Relaxed point defects in Sc2S3 (Fddd)

Each is one defect in a periodic cell, named by the atoms that it adds and removes. Nearby atoms may have rearranged, and its site needn't be the most stable one. Unless it was free, the lattice is the bulk crystal's, which may come from another functional.

Cu in place of one Sc atom (CuS36Sc23, charge -2), loosely relaxed in r2SCAN:
60
Lattice="0 -10.4178 0 0 -5.2089 11.0604 -11.1209 -5.2089 0" pbc="T T T"
Sc -10.198 -14.314 0.912
Sc -6.497 -9.127 0.901
Sc -2.755 -3.876 0.894
S -10.135 -11.75 1.003
S -6.545 -11.69 0.996
S -2.714 -11.737 0.999
S -6.414 -6.552 0.997
S -10.24 -6.458 0.993
S -2.841 -6.455 0.992
Sc -4.632 -11.707 2.715
Sc -8.336 -6.502 2.726
Sc -0.932 -6.495 2.732
S -8.412 -14.315 2.761
Sc -8.324 -11.721 2.825
Sc -0.925 -11.697 2.818
S -8.267 -9.111 2.787
S -4.689 -9.105 2.787
S -0.858 -9.098 2.757
Sc -4.624 -6.496 2.834
S -4.573 -3.891 2.777
S -0.996 -3.889 2.791
S -10.134 -16.882 4.55
S -2.843 -11.762 4.562
S -10.244 -11.75 4.554
S -6.419 -11.671 4.57
Sc -6.475 -9.108 4.632
S -6.542 -6.563 4.552
S -2.716 -6.453 4.561
Sc -2.796 -3.907 4.631
Sc -10.199 -14.306 4.651
S -8.331 -14.385 6.421
S -0.988 -9.049 6.404
Sc -8.363 -16.912 6.494
S -4.582 -14.263 6.535
Sc -4.629 -11.711 6.473
S -4.693 -9.158 6.535
S -8.255 -9.065 6.515
Sc -0.868 -6.51 6.51
S -1.007 -3.941 6.505
Cu -10.26 -14.908 7.478
S -10.158 -16.99 8.312
S -6.559 -16.909 8.313
Sc -6.571 -14.303 8.29
S -6.42 -11.7 8.313
S -2.842 -11.721 8.312
S -10.243 -11.643 8.279
Sc -10.197 -9.131 8.255
Sc -2.704 -9.111 8.293
S -2.706 -6.508 8.307
Sc -2.777 -14.333 8.358
Sc -6.486 -9.092 8.363
Sc -8.387 -16.845 10.124
S -8.23 -14.353 10.146
S -0.88 -14.385 10.11
S -4.682 -14.263 10.085
S -4.586 -9.157 10.095
S -1.03 -9.062 10.137
S -8.392 -9.029 10.105
Sc -0.846 -6.568 10.092
Sc -4.629 -11.709 10.151

Cu in place of one Sc atom (CuS36Sc23, charge +2), loosely relaxed in r2SCAN:
60
Lattice="0 -10.4178 0 0 -5.2089 11.0604 -11.1209 -5.2089 0" pbc="T T T"
Sc -10.225 -14.343 0.821
S -10.152 -11.775 0.909
S -2.755 -11.755 0.949
Sc -6.518 -9.14 0.91
S -10.293 -6.494 0.94
S -6.521 -11.702 0.952
S -6.446 -6.573 0.97
S -2.893 -6.471 0.958
Sc -2.852 -3.908 0.968
S -8.376 -14.322 2.644
Sc -0.952 -6.487 2.63
Sc -8.328 -11.681 2.733
Sc -4.654 -11.701 2.71
S -0.882 -9.101 2.719
Sc -8.373 -6.535 2.659
Sc -0.967 -11.725 2.789
S -8.308 -9.111 2.753
S -4.71 -9.11 2.766
Sc -4.657 -6.519 2.81
S -4.642 -3.909 2.783
S -1.028 -3.896 2.753
Sc -10.113 -14.286 4.363
S -10.175 -16.798 4.539
S -10.27 -11.754 4.468
S -6.457 -11.663 4.531
S -6.598 -6.53 4.533
S -2.703 -6.485 4.545
S -2.862 -11.76 4.55
Sc -6.497 -9.113 4.58
Sc -2.853 -3.89 4.565
Sc -0.915 -6.317 6.307
Sc -8.353 -16.936 6.396
S -8.443 -14.158 6.406
Sc -4.67 -11.721 6.443
S -8.325 -9.048 6.448
S -4.621 -14.287 6.503
S -4.711 -9.16 6.501
S -1.022 -3.888 6.457
S -10.243 -13.743 7.378
S -10.137 -16.928 8.223
S -6.568 -16.917 8.218
S -10.213 -11.822 8.181
Sc -10.206 -8.929 8.164
S -2.631 -6.587 8.159
Sc -6.448 -14.33 8.323
Sc -2.815 -14.327 8.325
S -6.464 -11.735 8.281
S -2.866 -11.703 8.281
Sc -6.558 -9.144 8.303
Sc -3.015 -9.135 8.387
Cu -10.313 -15.019 9.427
S -0.846 -14.475 9.98
S -8.444 -9.107 10.006
Sc -8.289 -16.937 10.107
S -8.25 -14.394 10.098
S -4.669 -14.306 10.094
Sc -4.684 -11.751 10.146
S -4.712 -9.166 10.133
S -1.171 -9.111 10.093
Sc -0.985 -6.614 10.158

Cu in place of one Sc atom (CuS36Sc23, charge +4), loosely relaxed in r2SCAN:
60
Lattice="0 -10.4178 0 0 -5.2089 11.0604 -11.1209 -5.2089 0" pbc="T T T"
Cu -9.402 -14.499 0.855
S -10.353 -12.257 0.889
S -2.65 -11.733 0.939
Sc -6.555 -9.124 0.883
S -0.493 -8.678 0.859
S -6.467 -6.552 0.938
S -10.208 -6.199 0.94
Sc -2.845 -3.897 0.884
S -6.681 -11.698 0.977
S -2.837 -6.431 0.982
Sc -4.645 -11.7 2.629
S -8.318 -9.126 2.732
S -4.693 -9.111 2.655
Sc -8.323 -6.496 2.708
S -4.586 -3.874 2.722
S -0.972 -3.867 2.743
Sc -0.924 -11.792 2.849
S -1.107 -9.024 2.77
Sc -4.682 -6.491 2.755
S -8.343 -14.31 2.855
Sc -1.078 -6.334 2.867
Sc -8.293 -11.723 2.953
S -10.144 -16.837 4.531
S -10.314 -11.739 4.544
S -6.398 -11.662 4.528
S -2.841 -11.727 4.491
Sc -6.415 -9.091 4.519
S -6.523 -6.546 4.518
S -2.799 -6.422 4.603
Sc -2.838 -3.858 4.599
Sc -10.149 -14.292 4.687
Sc -8.296 -16.907 6.371
S -4.68 -14.269 6.412
Sc -4.636 -11.686 6.426
S -8.204 -9.062 6.368
S -4.629 -9.146 6.443
S -8.416 -14.332 6.486
S -0.88 -9.053 6.458
Sc -0.968 -6.481 6.507
S -1.063 -3.927 6.584
Sc -10.015 -9.133 7.942
S -10.131 -16.998 8.232
S -6.503 -16.914 8.21
Sc -3.022 -14.36 8.189
Sc -2.787 -9.178 8.207
Sc -10.203 -14.403 8.304
Sc -6.556 -14.282 8.252
S -2.845 -11.789 8.295
S -10.305 -11.675 8.346
S -6.427 -11.708 8.255
Sc -6.407 -9.128 8.274
S -2.695 -6.508 8.396
S -8.397 -9.119 9.88
Sc -8.242 -17.008 9.963
S -4.721 -14.298 10.049
S -4.568 -9.169 10.047
S -8.357 -14.444 10.065
Sc -4.665 -11.737 10.117
S -0.96 -9.175 10.082
Sc -0.908 -6.742 10.151

Cu in place of one Sc atom (CuS36Sc23, charge -1, atomic moments summing to 0.8 μB), loosely relaxed in r2SCAN:
60
Lattice="0 -10.4178 0 0 -5.2089 11.0604 -11.1209 -5.2089 0" pbc="T T T"
Sc -6.501 -9.119 0.903
Sc -2.761 -3.894 0.905
S -10.132 -11.994 0.998
S -2.72 -11.752 0.973
S -6.545 -11.68 0.972
S -6.424 -6.555 0.964
S -2.841 -6.458 0.962
S -10.252 -6.227 0.997
Cu -10.187 -14.318 1.377
Sc -4.635 -11.717 2.707
S -8.286 -9.108 2.735
S -4.712 -9.112 2.749
Sc -0.923 -6.56 2.68
Sc -8.343 -6.456 2.681
S -4.553 -3.904 2.748
S -0.978 -3.907 2.736
S -8.33 -14.311 2.838
Sc -8.342 -11.74 2.805
Sc -0.921 -11.691 2.803
S -0.931 -9.123 2.833
Sc -4.632 -6.509 2.807
S -10.133 -16.876 4.533
S -10.257 -11.77 4.533
S -2.845 -11.77 4.539
S -6.424 -11.663 4.541
S -6.545 -6.559 4.535
S -2.723 -6.457 4.536
Sc -10.195 -14.324 4.606
Sc -6.504 -9.111 4.602
Sc -2.762 -3.905 4.604
Sc -8.344 -16.93 6.439
Sc -4.633 -11.715 6.438
Sc -0.921 -6.5 6.439
S -8.404 -14.371 6.516
S -4.579 -14.267 6.487
S -4.685 -9.162 6.485
S -8.292 -9.057 6.473
S -0.862 -9.059 6.516
S -0.972 -3.953 6.474
Sc -6.483 -14.331 8.238
Sc -2.786 -9.099 8.239
S -10.127 -16.929 8.291
S -6.553 -16.923 8.273
Sc -2.75 -14.318 8.332
S -10.26 -11.717 8.291
S -6.417 -11.729 8.279
S -2.851 -11.701 8.28
Sc -10.194 -9.115 8.289
Sc -6.509 -9.111 8.33
S -2.712 -6.507 8.274
Sc -10.194 -14.324 8.358
S -0.909 -14.34 10.018
S -8.351 -9.093 10.013
Sc -8.343 -17.016 10.138
S -8.292 -14.41 10.088
S -4.7 -14.273 10.066
Sc -4.635 -11.716 10.126
S -4.567 -9.158 10.069
S -0.976 -9.024 10.085
Sc -0.922 -6.418 10.139

Cu in place of one Sc atom (CuS36Sc23, charge +1, atomic moments summing to 0.8 μB), loosely relaxed in r2SCAN:
60
Lattice="0 -10.4178 0 0 -5.2089 11.0604 -11.1209 -5.2089 0" pbc="T T T"
Sc -6.508 -9.106 0.91
S -2.844 -6.495 0.929
Sc -2.814 -3.92 0.877
Cu -9.086 -14.071 0.991
S -10.037 -11.959 0.998
S -6.556 -11.668 0.988
S -6.492 -6.538 0.972
S -2.693 -11.809 1.054
S -10.561 -15.853 1.315
S -0.656 -9.464 2.564
Sc -0.912 -6.518 2.6
Sc -4.664 -11.733 2.703
S -8.309 -9.054 2.749
S -4.709 -9.127 2.745
S -0.975 -4.005 2.72
S -4.587 -3.939 2.731
Sc -8.287 -6.454 2.808
Sc -4.634 -6.542 2.765
Sc -8.344 -11.668 2.86
S -8.204 -14.257 3.023
Sc -1.001 -11.949 3.018
S -10.323 -11.836 4.507
S -2.688 -6.575 4.457
S -10.099 -16.934 4.605
S -2.878 -11.842 4.583
S -6.435 -11.64 4.558
Sc -6.498 -9.102 4.613
S -6.523 -6.535 4.564
Sc -2.875 -4.014 4.623
Sc -10.16 -14.379 4.711
Sc -0.948 -6.535 6.419
S -1.028 -3.989 6.407
Sc -8.331 -16.95 6.499
S -8.423 -14.369 6.538
S -4.649 -14.284 6.458
Sc -4.687 -11.722 6.462
S -4.688 -9.163 6.474
S -8.288 -9.069 6.495
S -0.875 -9.099 6.496
Sc -10.305 -9.103 8.228
Sc -2.807 -9.135 8.235
S -2.787 -6.526 8.236
S -10.142 -16.922 8.308
S -6.534 -16.93 8.301
Sc -6.515 -14.332 8.264
Sc -2.815 -14.318 8.281
S -10.326 -11.709 8.34
S -6.461 -11.73 8.288
S -2.886 -11.713 8.27
Sc -6.483 -9.109 8.305
Sc -10.222 -14.315 8.392
S -0.998 -14.302 9.936
S -8.395 -9.115 9.96
Sc -8.339 -16.97 10.126
S -8.312 -14.386 10.103
S -4.725 -14.275 10.066
Sc -4.669 -11.724 10.111
S -4.588 -9.165 10.071
S -1.004 -8.978 10.092
Sc -1.09 -6.369 10.069

Cu in place of one Sc atom (CuS36Sc23, charge +3, atomic moments summing to 0.8 μB), loosely relaxed in r2SCAN:
60
Lattice="0 -10.4178 0 0 -5.2089 11.0604 -11.1209 -5.2089 0" pbc="T T T"
Sc -10.226 -14.34 0.813
S -2.758 -11.767 0.932
S -10.135 -11.74 0.871
Sc -6.48 -9.137 0.928
S -10.297 -6.49 0.92
S -6.506 -11.698 0.953
S -6.45 -6.58 0.951
S -2.891 -6.473 0.956
Sc -2.897 -3.919 0.977
S -8.382 -14.315 2.633
Sc -8.373 -6.536 2.644
Sc -0.945 -6.478 2.625
Sc -8.328 -11.672 2.732
Sc -4.646 -11.707 2.72
S -8.305 -9.111 2.726
S -0.882 -9.091 2.697
S -1.036 -3.893 2.724
Sc -0.96 -11.718 2.778
S -4.702 -9.113 2.774
Sc -4.657 -6.518 2.809
S -4.656 -3.915 2.795
Sc -10.119 -14.277 4.341
S -10.172 -16.786 4.527
S -10.266 -11.751 4.465
S -2.852 -11.759 4.543
S -6.468 -11.658 4.529
S -6.603 -6.521 4.52
S -2.694 -6.484 4.535
Sc -6.516 -9.106 4.576
Sc -2.836 -3.891 4.558
Sc -0.902 -6.327 6.31
Sc -8.353 -16.911 6.382
S -8.485 -14.141 6.422
Sc -4.666 -11.717 6.417
S -8.348 -9.027 6.444
S -1.014 -3.888 6.448
S -4.61 -14.283 6.479
S -4.721 -9.156 6.472
S -10.264 -13.716 7.426
S -6.558 -16.919 8.198
S -10.21 -11.801 8.22
Sc -10.216 -8.924 8.162
S -2.637 -6.584 8.156
S -10.123 -16.885 8.252
Sc -6.434 -14.324 8.265
Sc -2.815 -14.329 8.311
S -6.459 -11.743 8.269
S -2.866 -11.694 8.27
Sc -6.558 -9.153 8.277
Sc -3.044 -9.129 8.344
Cu -10.315 -15.082 9.625
S -0.849 -14.462 9.976
S -8.441 -9.114 9.997
Sc -8.219 -16.983 10.112
S -8.238 -14.402 10.075
S -4.686 -14.299 10.071
Sc -4.678 -11.741 10.138
S -4.717 -9.155 10.108
S -1.196 -9.12 10.076
Sc -0.995 -6.585 10.145

Cu in place of one Sc atom (CuS36Sc23, atomic moments summing to 1.5 μB), relaxed in r2SCAN:
60
Lattice="0 -10.4178 0 0 -5.2089 11.0604 -11.1209 -5.2089 0" pbc="T T T"
Sc -10.195 -14.323 0.916
Sc -6.537 -9.112 0.895
Sc -2.727 -3.914 0.891
S -10.142 -11.763 0.983
S -2.695 -11.775 0.964
S -6.567 -11.666 0.96
S -6.43 -6.55 0.976
S -10.241 -6.46 0.978
S -2.835 -6.473 0.969
Sc -4.635 -11.721 2.677
S -4.717 -9.115 2.736
Sc -8.338 -6.502 2.718
Sc -0.928 -6.517 2.718
S -4.549 -3.909 2.731
S -8.399 -14.315 2.778
Sc -8.337 -11.712 2.811
Sc -0.923 -11.73 2.811
S -8.284 -9.105 2.771
S -0.865 -9.12 2.777
Sc -4.63 -6.511 2.808
S -0.981 -3.915 2.771
S -10.251 -11.77 4.549
S -2.85 -11.768 4.535
S -6.419 -11.681 4.542
S -10.134 -16.886 4.551
Sc -10.196 -14.328 4.609
Sc -6.477 -9.119 4.61
S -6.548 -6.552 4.555
S -2.717 -6.476 4.557
Sc -2.793 -3.911 4.608
Sc -4.632 -11.716 6.448
Sc -8.357 -16.937 6.459
S -4.596 -14.273 6.504
S -4.67 -9.158 6.503
S -8.262 -9.07 6.51
Sc -0.903 -6.497 6.46
S -1.007 -3.941 6.504
S -8.511 -14.369 6.604
S -0.753 -9.07 6.605
Sc -10.201 -9.125 8.236
S -10.149 -16.944 8.279
S -6.564 -16.92 8.296
Cu -10.191 -14.367 8.321
Sc -6.528 -14.309 8.254
S -10.238 -11.694 8.271
S -6.425 -11.705 8.291
S -2.844 -11.737 8.293
Sc -2.741 -9.133 8.253
S -2.701 -6.522 8.292
Sc -2.796 -14.345 8.35
Sc -6.467 -9.096 8.351
S -8.353 -14.355 10.032
S -0.91 -9.086 10.025
Sc -8.391 -16.892 10.113
S -0.867 -14.381 10.083
S -4.724 -14.28 10.079
Sc -4.636 -11.721 10.136
S -4.544 -9.162 10.083
S -8.403 -9.053 10.076
Sc -0.87 -6.548 10.105

V in place of one Sc atom (S36Sc23V, charge +2), relaxed in r2SCAN:
60
Lattice="0 -10.4178 0 0 -5.2089 11.0604 -11.1209 -5.2089 0" pbc="T T T"
Sc -6.49 -9.119 0.911
Sc -2.824 -3.886 0.89
S -10.183 -12.01 0.964
S -6.568 -11.683 0.982
S -2.707 -11.749 0.989
S -6.438 -6.55 0.979
S -2.838 -6.443 0.977
S -10.249 -6.205 0.963
V -10.555 -14.312 1.096
S -8.632 -14.32 2.569
Sc -4.651 -11.709 2.704
S -8.308 -9.114 2.737
S -0.932 -9.094 2.672
Sc -8.315 -6.52 2.717
Sc -0.961 -6.376 2.719
S -0.957 -3.878 2.737
Sc -0.956 -11.797 2.847
Sc -8.322 -11.701 2.829
S -4.7 -9.108 2.76
Sc -4.64 -6.504 2.807
S -4.564 -3.894 2.775
S -10.145 -16.859 4.528
S -10.27 -11.776 4.521
S -6.443 -11.692 4.546
S -2.827 -11.75 4.537
S -6.563 -6.547 4.539
S -2.702 -6.459 4.54
Sc -6.484 -9.12 4.61
Sc -2.794 -3.898 4.639
Sc -10.169 -14.318 4.691
Sc -8.35 -16.93 6.447
S -8.403 -14.354 6.483
S -4.561 -14.262 6.512
Sc -4.643 -11.693 6.458
S -8.288 -9.061 6.483
S -4.691 -9.148 6.494
S -0.869 -9.048 6.493
Sc -0.914 -6.474 6.468
S -0.985 -3.928 6.55
Sc -2.801 -9.105 8.237
S -10.135 -16.938 8.311
S -6.541 -16.929 8.264
Sc -6.497 -14.33 8.26
Sc -2.811 -14.291 8.333
S -10.265 -11.713 8.325
S -6.426 -11.733 8.283
S -2.84 -11.709 8.306
Sc -10.116 -9.11 8.263
S -2.706 -6.473 8.315
Sc -10.192 -14.332 8.358
Sc -6.506 -9.13 8.35
Sc -8.3 -16.988 10.098
S -8.293 -14.404 10.087
S -4.69 -14.275 10.08
Sc -4.651 -11.712 10.135
S -8.377 -9.087 10.07
S -4.576 -9.149 10.078
S -0.977 -9.059 10.088
Sc -0.941 -6.528 10.134
S -0.761 -14.327 10.257

V in place of one Sc atom (S36Sc23V, atomic moments summing to 1.8 μB), relaxed in r2SCAN:
60
Lattice="0 -10.4178 0 0 -5.2089 11.0604 -11.1209 -5.2089 0" pbc="T T T"
Sc -6.485 -9.112 0.915
Sc -2.775 -3.896 0.915
V -10.197 -14.315 0.958
S -10.143 -11.826 0.966
S -2.713 -11.756 0.981
S -6.553 -11.669 0.972
S -6.423 -6.552 0.979
S -2.845 -6.456 0.972
S -10.248 -6.392 0.965
S -8.467 -14.319 2.662
Sc -4.636 -11.715 2.715
S -0.797 -9.111 2.662
Sc -8.356 -6.501 2.681
Sc -0.917 -6.507 2.679
Sc -8.35 -11.711 2.8
Sc -0.91 -11.724 2.802
S -8.284 -9.114 2.752
S -4.702 -9.112 2.774
Sc -4.631 -6.508 2.822
S -4.561 -3.902 2.771
S -0.976 -3.899 2.755
S -10.133 -16.88 4.54
S -10.257 -11.778 4.534
S -2.836 -11.761 4.545
S -6.432 -11.679 4.547
S -6.565 -6.558 4.538
S -2.703 -6.464 4.541
Sc -10.192 -14.33 4.599
Sc -6.499 -9.118 4.613
Sc -2.766 -3.905 4.611
Sc -8.343 -16.93 6.451
S -8.398 -14.368 6.489
S -4.547 -14.269 6.523
Sc -4.632 -11.713 6.451
S -4.714 -9.156 6.521
S -8.286 -9.066 6.529
S -0.863 -9.051 6.492
Sc -0.916 -6.49 6.451
S -0.976 -3.936 6.522
Sc -6.482 -14.341 8.241
Sc -2.788 -9.095 8.241
S -10.137 -16.931 8.289
S -6.565 -16.944 8.304
Sc -10.189 -14.325 8.343
S -10.252 -11.719 8.297
S -6.422 -11.732 8.293
S -2.844 -11.706 8.298
Sc -10.198 -9.114 8.283
S -2.7 -6.494 8.297
Sc -2.75 -14.31 8.372
Sc -6.505 -9.129 8.374
S -8.277 -14.373 10.078
S -0.825 -14.353 10.145
S -4.689 -14.279 10.08
Sc -4.635 -11.718 10.14
S -4.572 -9.157 10.089
S -8.439 -9.079 10.138
S -0.987 -9.06 10.073
Sc -8.37 -16.943 10.154
Sc -0.904 -6.489 10.159

V in place of one Sc atom (S36Sc23V, charge -2, atomic moments summing to 1.9 μB), relaxed in r2SCAN:
60
Lattice="0 -10.4178 0 0 -5.2089 11.0604 -11.1209 -5.2089 0" pbc="T T T"
V -10.195 -14.322 0.926
Sc -6.486 -9.117 0.915
Sc -2.76 -3.902 0.92
S -10.137 -11.8 0.967
S -2.723 -11.757 0.977
S -6.547 -11.677 0.975
S -6.419 -6.552 0.976
S -2.851 -6.464 0.971
S -10.256 -6.426 0.962
S -8.431 -14.315 2.734
Sc -4.635 -11.719 2.719
S -8.278 -9.112 2.746
S -0.839 -9.122 2.73
Sc -0.909 -6.556 2.671
Sc -8.365 -6.462 2.668
Sc -8.356 -11.743 2.794
Sc -0.907 -11.697 2.794
S -4.709 -9.116 2.781
Sc -4.629 -6.512 2.825
S -4.554 -3.907 2.768
S -0.98 -3.907 2.76
S -10.132 -16.889 4.535
S -10.255 -11.772 4.536
S -6.428 -11.684 4.549
S -6.564 -6.557 4.536
S -2.704 -6.471 4.543
Sc -10.199 -14.333 4.573
S -2.839 -11.763 4.55
Sc -6.518 -9.124 4.611
Sc -2.757 -3.911 4.609
Sc -8.343 -16.923 6.45
Sc -4.627 -11.707 6.448
Sc -0.91 -6.481 6.448
S -8.4 -14.364 6.506
S -4.553 -14.269 6.514
S -4.713 -9.15 6.515
S -8.292 -9.064 6.519
S -0.863 -9.048 6.509
S -0.972 -3.927 6.516
Sc -6.482 -14.339 8.24
Sc -2.787 -9.088 8.24
S -10.135 -16.931 8.289
S -6.566 -16.937 8.302
Sc -10.187 -14.324 8.35
S -10.253 -11.716 8.303
S -6.418 -11.729 8.284
S -2.847 -11.701 8.297
Sc -10.197 -9.113 8.305
S -2.698 -6.491 8.291
Sc -2.744 -14.311 8.367
Sc -6.516 -9.119 8.375
S -8.27 -14.37 10.08
S -4.69 -14.28 10.079
S -0.861 -14.345 10.108
Sc -4.64 -11.714 10.138
S -4.566 -9.153 10.085
S -8.403 -9.079 10.103
S -0.987 -9.053 10.075
Sc -8.376 -16.952 10.166
Sc -0.903 -6.468 10.169

V in place of one Sc atom (S36Sc23V, charge -4, atomic moments summing to 1.9 μB), relaxed in r2SCAN:
60
Lattice="0 -10.4178 0 0 -5.2089 11.0604 -11.1209 -5.2089 0" pbc="T T T"
V -10.197 -14.325 0.925
Sc -6.479 -9.126 0.912
Sc -2.76 -3.913 0.914
S -10.142 -11.8 0.969
S -2.729 -11.764 0.974
S -6.543 -11.684 0.97
S -6.429 -6.554 0.974
S -2.841 -6.474 0.967
S -10.248 -6.43 0.96
S -8.434 -14.319 2.739
Sc -4.636 -11.718 2.722
S -8.279 -9.114 2.747
S -0.844 -9.124 2.733
Sc -0.91 -6.557 2.687
Sc -8.365 -6.473 2.684
Sc -8.35 -11.741 2.788
Sc -0.907 -11.699 2.791
S -4.702 -9.116 2.783
Sc -4.622 -6.514 2.811
S -4.556 -3.906 2.76
S -0.98 -3.909 2.764
S -10.14 -16.896 4.543
S -10.242 -11.771 4.542
S -6.554 -6.562 4.54
Sc -10.203 -14.339 4.59
S -2.832 -11.761 4.554
S -6.435 -11.692 4.554
Sc -6.513 -9.131 4.617
S -2.711 -6.477 4.551
Sc -2.764 -3.917 4.612
Sc -8.338 -16.914 6.449
Sc -4.625 -11.703 6.441
Sc -0.906 -6.482 6.44
S -8.394 -14.353 6.499
S -4.563 -14.271 6.508
S -8.298 -9.065 6.512
S -4.707 -9.143 6.509
S -0.872 -9.055 6.504
S -0.967 -3.923 6.511
Sc -6.492 -14.33 8.249
Sc -2.785 -9.087 8.245
S -10.134 -16.924 8.281
S -6.563 -16.931 8.309
Sc -10.183 -14.318 8.339
S -10.255 -11.712 8.301
S -6.419 -11.721 8.283
S -2.848 -11.699 8.298
Sc -10.197 -9.107 8.301
S -2.698 -6.487 8.291
Sc -2.751 -14.306 8.355
Sc -6.516 -9.111 8.37
S -8.277 -14.366 10.088
S -4.686 -14.277 10.08
S -0.862 -14.346 10.105
Sc -4.645 -11.706 10.14
S -8.399 -9.079 10.104
S -4.569 -9.145 10.087
S -0.978 -9.053 10.077
Sc -8.379 -16.948 10.166
Sc -0.903 -6.468 10.17

V in place of one Sc atom (S36Sc23V, charge -1, atomic moments summing to 2.5 μB), loosely relaxed in r2SCAN:
60
Lattice="0 -10.4178 0 0 -5.2089 11.0604 -11.1209 -5.2089 0" pbc="T T T"
V -10.194 -14.316 0.936
Sc -6.492 -9.113 0.918
Sc -2.762 -3.898 0.92
S -10.136 -11.797 0.968
S -2.725 -11.758 0.978
S -6.543 -11.671 0.971
S -6.413 -6.554 0.976
S -2.853 -6.458 0.969
S -10.253 -6.421 0.964
S -8.426 -14.311 2.734
Sc -4.637 -11.713 2.72
S -0.841 -9.12 2.734
Sc -0.909 -6.555 2.67
Sc -8.364 -6.46 2.67
Sc -8.356 -11.74 2.792
Sc -0.907 -11.695 2.791
S -8.278 -9.109 2.751
S -4.706 -9.11 2.775
Sc -4.63 -6.506 2.827
S -4.555 -3.901 2.77
S -0.982 -3.903 2.756
S -10.133 -16.882 4.537
S -10.257 -11.773 4.536
S -2.842 -11.765 4.547
S -6.427 -11.678 4.55
S -6.563 -6.561 4.538
S -2.706 -6.462 4.543
Sc -10.194 -14.328 4.569
Sc -6.512 -9.12 4.61
Sc -2.753 -3.905 4.61
Sc -8.347 -16.925 6.447
Sc -4.632 -11.711 6.448
Sc -0.916 -6.494 6.447
S -8.402 -14.369 6.505
S -4.55 -14.266 6.518
S -4.712 -9.157 6.515
S -8.291 -9.059 6.52
S -0.859 -9.051 6.508
S -0.971 -3.942 6.514
Sc -6.483 -14.345 8.237
Sc -2.786 -9.091 8.238
S -10.135 -16.933 8.293
S -6.565 -16.942 8.298
Sc -10.188 -14.326 8.35
S -10.254 -11.719 8.298
S -6.421 -11.734 8.288
S -2.844 -11.702 8.292
Sc -10.197 -9.116 8.309
S -2.7 -6.495 8.294
Sc -2.742 -14.313 8.369
Sc -6.515 -9.125 8.372
S -8.271 -14.38 10.08
S -4.696 -14.278 10.077
S -0.864 -14.346 10.11
Sc -4.635 -11.718 10.134
S -4.565 -9.158 10.084
S -8.402 -9.081 10.101
S -0.99 -9.049 10.072
Sc -8.373 -16.962 10.169
Sc -0.9 -6.467 10.171

V in place of one Sc atom (S36Sc23V, charge +1, atomic moments summing to 1 μB), relaxed in r2SCAN:
60
Lattice="0 -10.4178 0 0 -5.2089 11.0604 -11.1209 -5.2089 0" pbc="T T T"
Sc -10.197 -14.317 0.912
Sc -6.518 -9.075 0.925
Sc -2.743 -3.921 0.913
S -10.143 -11.757 0.979
S -2.692 -11.786 0.958
S -6.568 -11.633 0.959
S -10.236 -6.459 0.979
S -6.434 -6.53 0.976
S -2.834 -6.473 0.966
Sc -4.617 -11.71 2.694
S -4.716 -9.098 2.741
Sc -8.342 -6.49 2.712
Sc -0.934 -6.51 2.718
S -4.549 -3.897 2.741
S -8.4 -14.307 2.769
Sc -8.351 -11.701 2.825
Sc -0.919 -11.73 2.807
S -8.283 -9.095 2.774
S -0.871 -9.117 2.763
Sc -4.62 -6.492 2.804
S -0.979 -3.91 2.772
S -2.841 -11.767 4.54
S -6.422 -11.668 4.536
S -10.13 -16.875 4.566
Sc -10.204 -14.324 4.577
S -10.262 -11.773 4.556
Sc -6.476 -9.113 4.606
S -6.541 -6.532 4.558
S -2.721 -6.478 4.561
Sc -2.78 -3.913 4.612
Sc -8.3 -16.899 6.395
Sc -4.632 -11.707 6.444
S -4.591 -14.268 6.508
S -4.682 -9.147 6.504
S -8.28 -9.018 6.516
Sc -0.923 -6.529 6.452
S -0.982 -3.967 6.521
S -8.53 -14.339 6.612
S -0.751 -9.107 6.607
Sc -6.511 -14.281 8.245
Sc -10.186 -9.304 8.223
Sc -2.758 -9.15 8.245
S -6.595 -16.893 8.299
S -10.205 -16.799 8.295
V -10.188 -14.588 8.321
S -10.23 -11.791 8.277
S -6.432 -11.695 8.287
S -2.84 -11.744 8.293
Sc -6.461 -9.083 8.348
S -2.696 -6.55 8.297
Sc -2.796 -14.357 8.352
S -8.404 -14.34 10.005
S -0.887 -9.111 10.009
S -0.843 -14.398 10.054
S -4.737 -14.269 10.079
Sc -4.637 -11.708 10.135
S -4.543 -9.152 10.082
S -8.425 -9.015 10.054
Sc -0.874 -6.557 10.119
Sc -8.334 -16.888 10.192
